Relaxed structures from a DFT study of Mg on Ga's site at the intrinsic stacking fault on (111) in GaSb (F-43m)

They can include metastable forms and reference structures, such as a clean host or a free molecule. Learned potentials proposed many of the starting structures, and made any amorphous part.

A guest at one site (Ga95MgSb96, charge -1), relaxed in r2SCAN:
192
Lattice="13.009 -7.5107 0 0 15.0215 0 0 0 28.3559" pbc="T T T"
Sb 6.503 -3.755 2.636
Sb 10.843 -3.757 2.643
Sb 0 0 2.641
Sb 4.335 0 2.641
Sb 8.671 0.001 2.636
Sb 2.168 3.755 2.641
Sb 6.501 3.754 2.643
Sb 10.842 3.756 2.636
Sb -0.001 7.509 2.636
Sb 4.336 7.509 2.636
Sb 8.673 7.512 2.636
Sb 2.168 11.269 2.643
Ga 8.671 -5.005 3.521
Ga 6.505 -1.252 3.526
Ga 10.839 -1.251 3.521
Ga 2.168 -1.249 3.534
Ga 0.003 2.502 3.534
Ga 4.334 2.502 3.534
Ga 8.675 2.505 3.521
Ga 2.168 6.259 3.526
Ga 6.507 6.26 3.521
Ga 10.841 6.259 3.526
Ga 0 10.012 3.522
Ga 4.336 10.012 3.522
Sb 8.669 -5.004 6.172
Sb 6.503 -1.251 6.179
Sb 10.836 -1.251 6.172
Sb 2.168 -1.246 6.186
Sb 0.005 2.5 6.186
Sb 4.331 2.5 6.186
Sb 8.676 2.506 6.172
Sb 2.168 6.257 6.179
Sb 6.509 6.26 6.172
Sb 10.841 6.259 6.179
Sb 0.001 10.009 6.172
Sb 4.335 10.01 6.172
Ga 10.835 -6.254 7.059
Ga 8.671 -2.503 7.066
Ga 13.002 -2.501 7.059
Ga 2.168 1.252 7.106
Ga 6.51 1.257 7.059
Ga 10.841 1.252 7.061
Ga 4.343 5.009 7.059
Ga 8.674 5.008 7.066
Ga 2.168 8.761 7.067
Ga 6.504 8.763 7.061
Ga 0.002 12.511 7.059
Ga 4.335 12.511 7.059
Sb 8.674 -2.505 9.718
Sb 13.002 -2.5 9.704
Sb 6.511 1.255 9.704
Sb 10.84 1.251 9.71
Sb 4.342 5.011 9.704
Sb 8.67 5.006 9.718
Sb 2.167 8.764 9.718
Sb 6.504 8.762 9.71
Sb 10.833 8.765 9.704
Sb -0.001 12.51 9.704
Sb 4.336 12.51 9.705
Sb 2.167 1.251 9.754
Ga 10.843 -3.757 10.613
Ga 4.365 -0.017 10.607
Ga 8.675 0.001 10.604
Ga 13.006 0.001 10.604
Ga 2.168 3.789 10.607
Ga 6.502 3.754 10.613
Ga 10.841 3.753 10.604
Ga 4.338 7.512 10.604
Ga 8.67 7.512 10.604
Ga 12.979 7.494 10.607
Ga 2.168 11.269 10.613
Ga 6.505 11.263 10.604
Sb 4.408 -0.042 13.243
Sb 2.168 3.838 13.243
Sb 12.936 7.468 13.243
Sb 10.859 -3.767 13.283
Sb 8.702 -0.01 13.273
Sb 13.001 0.03 13.273
Sb 6.485 3.744 13.283
Sb 10.817 3.733 13.273
Sb 4.343 7.541 13.273
Sb 8.642 7.501 13.273
Sb 6.526 11.244 13.273
Sb 2.167 11.287 13.283
Ga 4.375 -2.506 14.144
Ga 6.525 1.217 14.144
Ga 0.017 5.041 14.144
Ga 4.317 5.042 14.144
Ga 12.967 5.004 14.144
Ga 10.818 8.727 14.143
Ga 8.687 -2.513 14.153
Mg 2.167 1.251 14.168
Ga 10.84 1.251 14.167
Ga 8.656 4.997 14.153
Ga 2.167 8.779 14.154
Ga 6.503 8.762 14.167
Sb 4.34 -2.49 16.825
Sb 8.675 -2.505 16.827
Sb 6.495 1.243 16.825
Sb 10.841 1.252 16.837
Sb 0.014 5.003 16.825
Sb 4.324 5.003 16.825
Sb 8.672 5.006 16.828
Sb 13.007 5.021 16.825
Sb 2.169 8.765 16.828
Sb 6.505 8.763 16.837
Sb 10.853 8.753 16.824
Sb 2.169 1.252 16.923
Ga 10.849 -3.759 17.702
Ga 6.5 -3.749 17.714
Ga 8.666 0.002 17.714
Ga 6.499 3.752 17.702
Ga 10.848 3.762 17.714
Ga 0.003 7.503 17.714
Ga 4.335 7.503 17.714
Ga 8.682 7.513 17.713
Ga 2.169 11.274 17.703
Ga 0.013 0.007 17.758
Ga 4.326 0.007 17.759
Ga 2.17 3.743 17.759
Sb 6.508 -3.755 20.372
Sb 10.845 -3.758 20.363
Sb 4.354 -0.01 20.405
Sb 8.674 -0.004 20.372
Sb 2.169 3.776 20.405
Sb 6.501 3.753 20.363
Sb 10.837 3.756 20.372
Sb 0.003 7.513 20.372
Sb 4.334 7.513 20.372
Sb 8.672 7.507 20.372
Sb 12.992 7.501 20.405
Sb 2.168 11.271 20.363
Ga 8.677 -5.009 21.251
Ga 2.169 -1.251 21.261
Ga 6.517 -1.259 21.278
Ga 10.845 -1.254 21.251
Ga 0.002 2.504 21.261
Ga 4.336 2.503 21.261
Ga 8.67 2.502 21.251
Ga 2.169 6.273 21.278
Ga 6.502 6.257 21.251
Ga 10.83 6.252 21.278
Ga 0.001 10.019 21.251
Ga 4.336 10.019 21.251
Sb 8.675 -5.008 23.91
Sb 13.007 -5.006 23.918
Sb 6.513 -1.256 23.93
Sb 10.843 -1.253 23.91
Sb 4.338 2.505 23.918
Sb 8.671 2.503 23.91
Sb 2.168 6.268 23.93
Sb 6.503 6.258 23.91
Sb 10.833 6.254 23.93
Sb 0 10.016 23.911
Sb 4.336 10.016 23.91
Sb 2.168 13.768 23.918
Ga 10.841 -6.259 24.802
Ga 4.338 -2.504 24.802
Ga 8.681 -2.508 24.806
Ga 2.169 1.252 24.799
Ga 6.506 1.252 24.802
Ga 10.841 1.252 24.794
Ga 0 5.008 24.802
Ga 4.337 5.008 24.802
Ga 8.666 5.003 24.806
Ga 2.169 8.772 24.806
Ga 6.505 8.763 24.794
Ga 0 12.518 24.802
Sb 10.841 -6.259 27.456
Sb 4.336 -2.504 27.457
Sb 8.677 -2.506 27.46
Sb 2.168 1.252 27.455
Sb 6.504 1.252 27.457
Sb 10.841 1.252 27.451
Sb 0 5.007 27.457
Sb 4.336 5.007 27.457
Sb 8.668 5.005 27.46
Sb 2.168 8.768 27.46
Sb 6.504 8.763 27.45
Sb 0 12.518 27.457
Ga 6.505 -3.756 28.339
Ga 10.844 -3.757 28.347
Ga 0 0 28.342
Ga 4.336 0 28.342
Ga 8.673 0 28.339
Ga 2.168 3.756 28.342
Ga 6.502 3.754 28.347
Ga 10.841 3.755 28.339
Ga 0 7.512 28.339
Ga 4.337 7.512 28.339
Ga 8.672 7.511 28.339
Ga 2.168 11.27 28.347

A guest at one site (Ga95MgSb96, charge -1), relaxed in r2SCAN:
192
Lattice="13.009 -7.5107 0 0 15.0215 0 0 0 28.3559" pbc="T T T"
Sb 10.842 -3.759 2.639
Sb 6.493 -3.749 2.628
Sb 0 0 2.645
Sb 4.333 0.001 2.639
Sb 8.673 0 2.643
Sb 2.168 3.752 2.639
Sb 6.516 3.762 2.628
Sb 10.844 3.757 2.639
Sb 0 7.497 2.628
Sb 4.336 7.51 2.643
Sb 8.676 7.511 2.639
Sb 2.166 11.268 2.639
Ga 8.66 -4.999 3.506
Ga 2.168 -1.251 3.54
Ga 10.84 -1.257 3.527
Ga 6.501 -1.249 3.527
Ga 0.001 2.503 3.54
Ga 4.351 2.512 3.507
Ga 8.678 2.505 3.527
Ga 2.169 6.254 3.527
Ga 6.509 6.262 3.527
Ga 10.842 6.26 3.54
Ga 0.001 9.999 3.506
Ga 4.332 10.016 3.527
Sb 8.655 -4.997 6.149
Sb 4.354 2.513 6.15
Sb 0 9.994 6.149
Sb 10.841 -1.26 6.18
Sb 2.159 -1.247 6.19
Sb 6.498 -1.248 6.18
Sb 0 2.493 6.19
Sb 8.679 2.507 6.18
Sb 2.168 6.251 6.18
Sb 6.511 6.262 6.18
Sb 10.85 6.264 6.19
Sb 4.329 10.018 6.18
Ga 10.806 -6.239 7.064
Ga 4.328 -2.498 7.073
Ga 8.665 -2.503 7.06
Ga 10.844 1.245 7.06
Ga 2.203 1.272 7.064
Ga 6.509 1.258 7.06
Ga 0.001 4.997 7.073
Ga 4.345 5.008 7.06
Ga 8.682 5.012 7.072
Ga 2.165 8.755 7.061
Ga 6.5 8.769 7.06
Ga 0 12.478 7.064
Sb 10.775 -6.222 9.686
Sb 4.319 -2.494 9.726
Sb 8.65 -2.486 9.714
Sb 10.837 1.223 9.714
Sb 2.234 1.289 9.686
Sb 6.531 1.262 9.714
Sb 0 4.987 9.726
Sb 4.359 5.024 9.714
Sb 8.69 5.017 9.726
Sb 2.172 8.734 9.714
Sb 6.478 8.773 9.714
Sb 0 12.442 9.686
Ga 10.803 -3.756 10.581
Ga 6.489 -3.747 10.596
Mg 0 0 10.613
Ga 4.356 0.033 10.581
Ga 8.673 0 10.597
Ga 10.86 3.722 10.581
Ga 2.206 3.755 10.581
Ga 6.52 3.764 10.596
Ga 0 7.493 10.596
Ga 4.337 7.51 10.597
Ga 8.654 7.543 10.581
Ga 2.149 11.234 10.581
Sb 6.503 -3.755 13.271
Sb 10.839 -3.77 13.264
Sb 4.324 0.008 13.264
Sb 8.672 -0.001 13.27
Sb 2.17 3.74 13.264
Sb 6.505 3.755 13.271
Sb 10.854 3.761 13.264
Sb 0 7.509 13.271
Sb 4.336 7.51 13.27
Sb 8.684 7.519 13.264
Sb 2.154 11.271 13.264
Sb 0 0 13.362
Ga 4.328 -2.5 14.148
Ga -0.001 4.998 14.148
Ga 8.678 5.01 14.148
Ga 8.679 -2.509 14.155
Ga 2.155 1.244 14.204
Ga 6.496 1.246 14.155
Ga 10.839 1.26 14.155
Ga 4.328 5.002 14.155
Ga 2.167 8.77 14.156
Ga 6.511 8.757 14.156
Ga 10.852 8.755 14.204
Ga -0.001 12.531 14.204
Sb 4.333 -2.501 16.827
Sb 8.673 -2.503 16.83
Sb 6.507 1.253 16.83
Sb 10.842 1.251 16.83
Sb 0.001 5.003 16.827
Sb 4.338 5.008 16.83
Sb 8.678 5.01 16.827
Sb 2.169 8.762 16.83
Sb 6.505 8.763 16.83
Sb 10.827 -6.25 16.866
Sb 2.184 1.261 16.866
Sb 0.001 12.501 16.866
Ga 6.502 -3.753 17.715
Ga 10.841 -3.746 17.733
Ga 0.002 0.001 17.717
Ga 4.346 -0.002 17.733
Ga 8.674 0.001 17.717
Ga 2.172 3.764 17.733
Ga 6.51 3.758 17.716
Ga 10.836 3.75 17.733
Ga 0.002 7.507 17.715
Ga 4.338 7.511 17.717
Ga 8.666 7.509 17.733
Ga 2.176 11.261 17.733
Sb 6.505 -3.756 20.373
Sb 10.842 -3.75 20.385
Sb 0 0 20.373
Sb 4.342 -0.004 20.384
Sb 8.673 0 20.373
Sb 2.168 3.761 20.385
Sb 6.505 3.755 20.373
Sb 10.836 3.753 20.385
Sb 0 7.511 20.373
Sb 4.337 7.511 20.373
Sb 8.668 7.507 20.385
Sb 2.174 11.263 20.385
Ga 8.673 -5.007 21.26
Ga 2.168 -1.251 21.26
Ga 6.51 -1.254 21.264
Ga 10.842 -1.247 21.264
Ga 0.001 2.502 21.26
Ga 4.338 2.504 21.26
Ga 8.669 2.501 21.264
Ga 2.169 6.264 21.264
Ga 6.501 6.256 21.264
Ga 10.843 6.26 21.261
Ga 0.001 10.014 21.26
Ga 4.342 10.012 21.264
Sb 8.673 -5.007 23.917
Sb 2.168 -1.251 23.915
Sb 6.507 -1.253 23.918
Sb 10.841 -1.249 23.918
Sb 0 2.502 23.915
Sb 4.337 2.503 23.917
Sb 8.671 2.502 23.918
Sb 2.169 6.262 23.918
Sb 6.502 6.257 23.918
Sb 10.842 6.259 23.915
Sb 0 10.014 23.917
Sb 4.339 10.013 23.918
Ga 10.842 -6.259 24.803
Ga 4.336 -2.503 24.798
Ga 8.675 -2.504 24.805
Ga 2.169 1.252 24.803
Ga 6.504 1.251 24.805
Ga 10.841 1.254 24.805
Ga 0.001 5.006 24.798
Ga 4.335 5.007 24.805
Ga 8.674 5.008 24.798
Ga 2.17 8.764 24.805
Ga 6.507 8.761 24.805
Ga 0.001 12.518 24.803
Sb 4.333 -2.502 27.449
Sb 0 5.003 27.449
Sb 8.676 5.009 27.449
Sb 10.842 -6.26 27.456
Sb 8.673 -2.504 27.458
Sb 2.168 1.251 27.456
Sb 6.504 1.251 27.458
Sb 10.841 1.252 27.458
Sb 4.336 5.007 27.458
Sb 2.169 8.763 27.458
Sb 6.505 8.762 27.458
Sb 0 12.519 27.456
Ga 6.5 -3.752 28.335
Ga 10.843 -3.756 28.343
Ga 0.001 0 28.348
Ga 4.336 -0.001 28.343
Ga 8.673 0 28.345
Ga 2.168 3.755 28.343
Ga 6.511 3.759 28.335
Ga 10.841 3.757 28.343
Ga 0.001 7.504 28.335
Ga 4.337 7.511 28.345
Ga 8.675 7.51 28.343
Ga 2.169 11.268 28.343

A guest at one site (Ga95MgSb96, charge -1), relaxed in r2SCAN:
192
Lattice="13.009 -7.5107 0 0 15.0215 0 0 0 28.3559" pbc="T T T"
Sb 6.509 -3.758 2.644
Sb 10.841 -3.756 2.64
Sb 0 0 2.638
Sb 4.336 0 2.641
Sb 8.673 0 2.634
Sb 2.168 3.755 2.641
Sb 6.5 3.753 2.644
Sb 10.841 3.755 2.641
Sb 0 7.516 2.644
Sb 4.337 7.511 2.634
Sb 8.673 7.511 2.641
Sb 2.168 11.266 2.641
Ga 8.676 -5.009 3.531
Ga 2.168 -1.251 3.526
Ga 6.506 -1.251 3.522
Ga 10.841 -1.251 3.522
Ga 0.001 2.503 3.526
Ga 4.334 2.502 3.531
Ga 8.673 2.503 3.522
Ga 2.17 6.26 3.522
Ga 6.504 6.259 3.522
Ga 10.842 6.259 3.526
Ga 0.001 10.018 3.531
Ga 4.337 10.013 3.522
Sb 8.676 -5.009 6.184
Sb 2.167 -1.251 6.181
Sb 6.505 -1.251 6.175
Sb 10.84 -1.253 6.175
Sb 0 2.502 6.181
Sb 4.333 2.501 6.184
Sb 8.674 2.502 6.175
Sb 2.169 6.258 6.175
Sb 6.504 6.26 6.175
Sb 10.842 6.259 6.181
Sb 0 10.017 6.184
Sb 4.335 10.013 6.175
Ga 10.844 -6.261 7.075
Ga 4.338 -2.504 7.06
Ga 8.671 -2.503 7.063
Ga 10.842 1.25 7.063
Ga 2.166 1.25 7.076
Ga 6.506 1.253 7.063
Ga 0 5.008 7.06
Ga 4.338 5.007 7.063
Ga 8.672 5.007 7.06
Ga 2.168 8.761 7.063
Ga 6.504 8.764 7.063
Ga 0 12.521 7.076
Sb 10.845 -6.262 9.726
Sb 4.338 -2.505 9.709
Sb 8.67 -2.503 9.712
Sb 2.164 1.249 9.726
Sb 10.841 1.248 9.712
Sb 6.506 1.253 9.713
Sb 0 5.009 9.709
Sb 4.339 5.008 9.713
Sb 8.67 5.006 9.709
Sb 2.167 8.759 9.713
Sb 6.502 8.764 9.712
Sb 0 12.522 9.726
Ga 6.504 -3.755 10.609
Ga 10.84 -3.75 10.601
Ga 0 0 10.647
Ga 4.342 -0.002 10.601
Ga 8.673 0 10.605
Ga 2.169 3.761 10.601
Ga 6.505 3.756 10.609
Ga 10.837 3.752 10.6
Ga 0 7.51 10.609
Ga 4.337 7.511 10.605
Ga 8.668 7.509 10.6
Ga 2.172 11.262 10.601
Sb 6.503 -3.756 13.276
Sb 10.84 -3.748 13.262
Sb -0.001 -0.001 13.312
Sb 4.343 -0.004 13.262
Sb 8.672 -0.001 13.27
Sb 10.833 3.75 13.262
Sb 2.168 3.763 13.262
Sb 6.504 3.755 13.277
Sb -0.001 7.51 13.277
Sb 4.336 7.51 13.27
Sb 8.665 7.506 13.262
Sb 2.175 11.261 13.262
Ga 8.672 -2.502 14.168
Ga 6.505 1.249 14.168
Ga 10.837 1.25 14.168
Ga 2.196 1.268 14.169
Ga -0.001 5.005 14.173
Ga 4.334 5.009 14.168
Ga 8.672 5.007 14.172
Ga 13.008 4.972 14.169
Ga 2.169 8.761 14.168
Ga 6.501 8.759 14.168
Ga 10.81 8.778 14.169
Ga 4.334 12.518 14.173
Sb 10.769 -6.216 16.804
Sb 4.32 -2.494 16.84
Sb 8.652 -2.483 16.836
Sb 10.835 1.223 16.836
Sb 2.244 1.295 16.805
Sb 6.534 1.26 16.836
Sb 0.001 4.988 16.84
Sb 4.359 5.028 16.836
Sb 8.691 5.017 16.84
Sb 2.176 8.734 16.836
Sb 6.477 8.771 16.836
Sb 0.001 12.433 16.804
Ga 10.806 -3.752 17.702
Ga 6.491 -3.746 17.712
Mg 0.002 0.001 17.711
Ga 4.359 0.031 17.701
Ga 8.674 0 17.723
Ga 10.858 3.723 17.701
Ga 2.206 3.759 17.702
Ga 6.522 3.765 17.712
Ga 0.001 7.494 17.712
Ga 4.338 7.511 17.723
Ga 8.654 7.541 17.701
Ga 2.154 11.234 17.702
Sb 6.503 -3.755 20.37
Sb 10.849 -3.763 20.366
Sb 4.327 -0.003 20.366
Sb 8.673 0 20.378
Sb 2.161 3.748 20.366
Sb 6.507 3.756 20.37
Sb 10.844 3.766 20.366
Sb 0.001 7.509 20.37
Sb 4.337 7.511 20.378
Sb 8.684 7.508 20.366
Sb 2.166 11.277 20.366
Sb 0.001 0 20.455
Ga 8.677 -5.009 21.245
Ga 10.843 -1.262 21.25
Ga 6.496 -1.248 21.25
Ga 4.334 2.502 21.245
Ga 8.682 2.51 21.25
Ga 6.515 6.263 21.25
Ga 0.001 10.018 21.245
Ga 4.329 10.021 21.25
Ga 2.156 -1.244 21.29
Ga 0.001 2.489 21.29
Ga 2.168 6.249 21.25
Ga 10.855 6.267 21.291
Sb 8.674 -5.008 23.907
Sb 2.186 -1.262 23.94
Sb 6.505 -1.254 23.912
Sb 10.844 -1.251 23.912
Sb 0.001 2.524 23.94
Sb 4.335 2.503 23.907
Sb 8.671 2.505 23.912
Sb 10.824 6.249 23.94
Sb 2.167 6.26 23.912
Sb 6.505 6.256 23.912
Sb 0.001 10.016 23.907
Sb 4.339 10.015 23.912
Ga 10.842 -6.259 24.799
Ga 4.348 -2.51 24.817
Ga 8.676 -2.505 24.792
Ga 2.169 1.252 24.799
Ga 6.504 1.251 24.792
Ga 10.842 1.254 24.792
Ga 0.001 5.02 24.817
Ga 4.335 5.006 24.792
Ga 8.663 5.001 24.817
Ga 2.169 8.765 24.792
Ga 6.507 8.761 24.792
Ga 0.001 12.519 24.799
Sb 10.84 -6.258 27.456
Sb 4.344 -2.508 27.469
Sb 8.674 -2.505 27.451
Sb 2.17 1.253 27.456
Sb 6.504 1.251 27.451
Sb 10.841 1.253 27.451
Sb 0 5.016 27.469
Sb 4.336 5.006 27.451
Sb 8.665 5.003 27.469
Sb 2.168 8.764 27.451
Sb 6.506 8.762 27.451
Sb 0 12.516 27.456
Ga 6.512 -3.759 28.346
Ga 10.841 -3.755 28.341
Ga 0.001 0 28.338
Ga 4.338 0 28.341
Ga 8.673 0 28.334
Ga 2.169 3.756 28.341
Ga 6.498 3.751 28.346
Ga 10.841 3.755 28.341
Ga 0.001 7.519 28.346
Ga 4.337 7.511 28.334
Ga 8.673 7.511 28.341
Ga 2.169 11.266 28.341

A guest at one site (Ga95MgSb96, charge -1), relaxed in r2SCAN:
192
Lattice="13.009 -7.5107 0 0 15.0215 0 0 0 28.3559" pbc="T T T"
Ga 0.012 0.007 0.016
Ga 4.326 0.007 0.016
Ga 2.169 3.743 0.016
Sb 6.507 -3.755 2.634
Sb 10.842 -3.756 2.63
Sb 8.673 -0.002 2.634
Sb 6.503 3.755 2.63
Sb 10.839 3.756 2.634
Sb 0.002 7.512 2.634
Sb 4.335 7.513 2.634
Sb 8.672 7.509 2.634
Sb 2.168 11.268 2.63
Sb 4.355 -0.01 2.665
Sb 2.168 3.777 2.665
Sb 12.991 7.501 2.665
Ga 8.675 -5.008 3.515
Ga 2.169 -1.251 3.522
Ga 6.517 -1.258 3.54
Ga 10.843 -1.252 3.515
Ga 0.001 2.504 3.522
Ga 4.336 2.504 3.522
Ga 8.671 2.503 3.515
Ga 2.169 6.273 3.54
Ga 6.503 6.258 3.515
Ga 10.829 6.252 3.54
Ga 0 10.017 3.515
Ga 4.337 10.017 3.515
Sb 8.674 -5.008 6.174
Sb 13.008 -5.006 6.179
Sb 6.512 -1.256 6.192
Sb 10.842 -1.253 6.174
Sb 4.338 2.504 6.18
Sb 8.672 2.503 6.174
Sb 2.168 6.268 6.192
Sb 6.504 6.258 6.174
Sb 10.833 6.254 6.192
Sb 0 10.015 6.174
Sb 4.336 10.015 6.174
Sb 2.168 13.768 6.18
Ga 10.841 -6.259 7.064
Ga 4.337 -2.504 7.064
Ga 8.68 -2.507 7.069
Ga 2.169 1.252 7.061
Ga 6.506 1.252 7.064
Ga 10.841 1.252 7.057
Ga 0 5.008 7.064
Ga 4.337 5.008 7.064
Ga 8.667 5.003 7.069
Ga 2.169 8.77 7.069
Ga 6.505 8.763 7.057
Ga 0 12.517 7.064
Sb 10.841 -6.259 9.717
Sb 4.336 -2.505 9.718
Sb 8.676 -2.506 9.721
Sb 2.168 1.251 9.715
Sb 6.505 1.252 9.717
Sb 10.841 1.251 9.711
Sb -0.001 5.006 9.717
Sb 4.337 5.006 9.717
Sb 8.669 5.004 9.721
Sb 2.168 8.766 9.721
Sb 6.505 8.762 9.711
Sb 0.001 12.517 9.717
Ga 6.505 -3.757 10.604
Ga 10.843 -3.757 10.612
Ga 0.001 0 10.606
Ga 4.337 0 10.606
Ga 8.674 0 10.604
Ga 2.169 3.755 10.606
Ga 6.503 3.754 10.612
Ga 10.842 3.754 10.604
Ga -0.001 7.511 10.604
Ga 4.338 7.51 10.604
Ga 8.673 7.511 10.604
Ga 2.169 11.268 10.612
Sb 10.84 -3.756 13.279
Sb 0.001 -0.001 13.275
Sb 4.335 -0.001 13.275
Sb 8.673 0.002 13.272
Sb 13.006 -0.002 13.272
Sb 2.168 3.753 13.275
Sb 6.505 3.754 13.279
Sb 10.843 3.753 13.272
Sb 4.339 7.508 13.272
Sb 8.673 7.512 13.272
Sb 2.168 11.264 13.279
Sb 6.502 11.263 13.272
Ga 4.336 -2.504 14.171
Ga 8.667 -2.502 14.162
Ga 6.503 1.249 14.171
Ga 2.167 1.25 14.175
Ga 10.84 1.25 14.171
Ga 0.001 5.006 14.171
Ga 4.334 5.006 14.171
Ga 8.677 5.009 14.162
Ga 13.007 5.006 14.171
Ga 2.167 8.755 14.163
Ga 6.504 8.761 14.172
Ga 10.841 8.76 14.171
Sb 10.845 -6.258 16.836
Sb 4.335 -2.502 16.836
Sb 8.662 -2.497 16.825
Sb 2.169 1.252 16.841
Sb 6.503 1.253 16.836
Sb 10.842 1.252 16.838
Sb 0.002 5.004 16.836
Sb 4.338 5.004 16.836
Sb 8.686 5.014 16.825
Sb 2.169 8.749 16.825
Sb 6.506 8.763 16.838
Sb 0.004 12.519 16.836
Ga 6.502 -3.754 17.728
Ga 10.829 -3.747 17.708
Ga 0.003 0.001 17.74
Ga 4.337 0.001 17.74
Ga 8.671 0.004 17.728
Ga 2.17 3.755 17.74
Ga 6.521 3.764 17.709
Ga 10.847 3.757 17.728
Ga 0.001 7.506 17.727
Ga 4.339 7.506 17.728
Ga 8.678 7.514 17.728
Ga 2.17 11.25 17.709
Sb 10.823 -3.745 20.349
Sb 6.522 3.765 20.349
Sb 2.168 11.245 20.349
Sb 6.499 -3.752 20.378
Sb 0.009 0.005 20.388
Sb 4.327 0.005 20.388
Sb 8.667 0.004 20.378
Sb 2.168 3.745 20.388
Sb 10.847 3.758 20.378
Sb 0 7.504 20.378
Sb 4.337 7.504 20.378
Sb 8.679 7.514 20.378
Ga 8.669 -5.001 21.259
Ga 12.975 -4.987 21.262
Ga 10.834 -1.251 21.26
Ga 6.497 -1.247 21.267
Ga 4.371 2.523 21.262
Ga 8.678 2.51 21.26
Ga 2.169 6.249 21.267
Ga 6.512 6.26 21.26
Ga 10.85 6.264 21.267
Ga 0.003 10.007 21.26
Ga 4.334 10.008 21.26
Ga 2.169 13.73 21.262
Sb 12.944 -4.969 23.886
Sb 6.489 -1.242 23.922
Sb 10.82 -1.234 23.915
Sb 4.403 2.542 23.886
Sb 8.699 2.513 23.915
Sb 13.005 2.477 23.915
Sb 2.168 6.241 23.921
Sb 6.526 6.277 23.915
Sb 10.857 6.269 23.922
Sb 4.341 9.987 23.915
Sb 8.647 10.024 23.915
Sb 2.168 13.693 23.886
Ga 10.823 -6.229 24.777
Ga 8.658 -2.494 24.791
Ga 12.975 -2.502 24.776
Mg 2.169 1.252 24.802
Ga 6.523 1.282 24.777
Ga 10.841 1.252 24.795
Ga 4.372 5.009 24.777
Ga 8.689 5.016 24.791
Ga 2.169 8.745 24.791
Ga 6.505 8.763 24.795
Ga 0.017 12.488 24.776
Ga 4.321 12.488 24.777
Sb 10.852 -6.262 27.444
Sb 4.333 -2.492 27.444
Sb 6.494 1.249 27.444
Sb 0.008 5 27.444
Sb 4.329 5 27.444
Sb 0.003 12.529 27.444
Sb 8.671 -2.502 27.45
Sb 2.168 1.252 27.543
Sb 10.841 1.252 27.454
Sb 8.674 5.008 27.45
Sb 2.168 8.761 27.45
Sb 6.505 8.763 27.454
Ga 10.845 -3.757 28.325
Ga 6.496 -3.749 28.328
Ga 8.664 0.005 28.328
Ga 6.501 3.754 28.325
Ga 10.85 3.762 28.328
Ga 0.001 7.501 28.328
Ga 4.337 7.501 28.328
Ga 8.683 7.516 28.328
Ga 2.169 11.271 28.325
